Relaxed surfaces of Fe2Zn3SiS8 (P-4)

Miller indices refer to the conventional cell with roughly a = 5.2 Å, c = 10.3 Å. A slab's termination, or an adsorbate's site, needn't be the most stable one. Unless it was free, the lattice is the bulk crystal's, which may come from another functional.

A (001) slab (4 Fe, 16 S, 2 Si and 6 Zn atoms, net moment 1 μB), relaxed in r2SCAN with the first 10 atoms held:
28
Lattice="5.1714 0 0 0 10.607 0 0 0 24.6698" pbc="T T F"
Fe 0 0 10.986
Zn 2.586 2.682 10.986
Zn 0 5.304 10.986
S 3.851 9.302 12.241
S 1.255 1.305 12.306
S 1.442 6.604 12.304
S 3.854 4.003 12.428
Fe 2.586 0 13.572
Si 2.586 5.304 13.572
Zn 0 7.925 13.572
S 3.732 9.379 6.872
S 1.378 6.461 7.036
Zn 0.064 8.167 7.967
Si 2.25 5.724 8.691
Fe 3.074 10.175 8.761
S 1.321 4.017 9.494
S 3.855 6.639 9.58
S 4.012 1.418 9.659
S 1.223 9.283 9.67
S 1.475 3.968 14.768
S 3.757 1.275 14.92
S 3.727 6.571 14.881
S 1.364 9.248 14.944
Fe 0.552 0.582 15.663
Zn 4.882 4.865 15.849
Zn 2.657 2.688 16.438
S 0.81 1.757 17.462
S 4.328 3.672 17.635

A (101) slab (6 Fe, 24 S, 3 Si and 9 Zn atoms), relaxed in r2SCAN with the first 14 atoms held:
42
Lattice="5.1714 0 0 0 11.8005 0 0 0 27.5196" pbc="T T F"
Zn 0 2.501 11.718
Fe 2.586 8.401 11.718
S 1.32 6.645 12.342
S 3.854 0.7 12.445
S 3.916 9.02 13.428
S 1.442 3.092 13.472
Si 2.586 1.368 14.043
Fe 0 7.268 14.043
S 1.318 11.499 14.501
S 3.851 5.545 14.599
Zn 0 3.724 15.192
Zn 2.586 9.678 15.218
S 3.729 1.981 15.752
S 1.255 7.862 15.801
S 3.445 2.89 7.534
S 1.158 8.941 7.621
Zn 0.199 3.57 8.187
S 1.478 5.332 8.69
S 3.803 11.24 8.665
Fe 2.507 9.493 9.186
Si 2.669 3.655 9.348
Fe 5.117 9.551 9.282
S 1.306 2.027 9.824
S 3.842 7.783 9.896
Zn 0.138 6.036 10.518
Zn 2.688 0.171 10.559
S 3.811 4.272 11.015
S 1.246 10.161 11.032
Fe 2.545 6.082 16.348
Zn 5.157 0.192 16.417
S 1.282 4.363 17.025
S 3.823 10.228 17.09
S 3.847 6.693 18.025
S 1.45 0.865 18.067
Fe 5.129 4.958 18.792
Si 2.548 10.882 18.76
Zn 2.057 7.339 19.297
S 1.215 9.379 19.342
Zn 4.928 1.328 19.514
S 4.121 3.407 19.82
S 3.638 11.549 20.409
S 1.056 5.675 20.457

A (112) slab (8 Fe, 32 S, 4 Si and 12 Zn atoms, net moment 0.2 μB), relaxed in r2SCAN with the first 20 atoms held:
56
Lattice="7.3135 0 0 0 12.884 0 0 0 26.1239" pbc="T T F"
Zn 0 0.215 10.891
Si 3.657 0.215 10.891
Zn 1.828 3.411 10.874
Fe 0 6.657 10.891
Fe 3.657 6.657 10.891
Zn 1.828 9.902 10.908
S 3.568 0.317 13.033
S 5.492 3.533 13.123
S 0.046 6.689 13.143
S 3.611 6.697 13.131
S 5.608 10.003 13.091
S 0.088 0.177 13.236
S 1.821 3.481 13.199
S 1.705 9.903 13.236
Zn 5.485 1.335 13.885
Fe 0 4.581 13.902
Fe 3.657 4.581 13.902
Zn 5.485 7.827 13.919
Si 0 11.023 13.902
Zn 3.657 11.023 13.902
S 1.453 1.242 6.96
S 7.21 4.252 6.968
S 5.446 1.262 7.066
S 5.611 7.87 7.072
S 3.649 10.795 7.056
S 1.912 7.977 7.178
S 0.151 10.922 7.167
Zn 5.499 11.912 7.824
Si 7.193 2.34 7.867
Fe 3.732 8.845 7.908
Fe 0.104 8.913 7.892
Zn 3.381 1.682 7.979
Zn 6.074 5.822 8.024
S 7.198 2.4 10.046
S 1.836 5.605 10.087
S 7.277 8.761 10.143
S 1.953 12.082 10.08
S 3.718 2.24 10.201
S 5.485 5.544 10.208
S 3.732 8.759 10.174
S 5.357 11.998 10.226
S 7.205 11.165 16.04
S 5.479 1.403 16.244
S 0.011 4.847 16.174
S 3.758 4.767 16.157
S 5.323 7.767 16.183
S 3.777 11.071 16.239
Fe 0.036 2.615 16.422
Fe 3.598 2.563 16.426
Zn 1.928 6.057 16.537
Zn 1.845 12.199 16.502
S 1.809 1.451 17.202
Si 3.967 9.103 17.197
Zn 6.9 9.149 17.27
S 1.958 8.161 17.398
S 5.169 9.466 18.87

A (001) slab (4 Fe, 16 S, 2 Si and 6 Zn atoms), relaxed in r2SCAN with the first 10 atoms held:
28
Lattice="5.1714 0 0 0 10.3428 0 0 0 24.747" pbc="T T F"
S 3.729 1.318 10.992
S 1.442 3.854 10.992
S 3.729 6.489 10.992
S 1.442 9.025 10.992
Zn 0 2.586 12.314
Zn 0 7.757 12.314
S 1.32 1.255 13.69
S 3.851 3.916 13.69
S 1.32 6.427 13.69
S 3.851 9.087 13.69
Zn 2.586 0 8.045
S 3.789 3.765 8.329
S 1.383 6.577 8.329
S 1.213 1.584 8.37
S 3.958 8.759 8.37
Zn 0 5.171 9.571
Si 2.663 2.71 9.69
Si 2.509 7.633 9.69
Zn 0 0 9.758
Fe 0 0 15.048
Fe 2.619 2.488 14.998
Fe 0 5.171 14.96
Fe 2.552 7.855 14.998
S 3.851 1.25 16.257
S 1.32 9.092 16.257
S 1.092 3.668 16.361
S 4.08 6.675 16.361
Zn 2.586 5.171 16.545
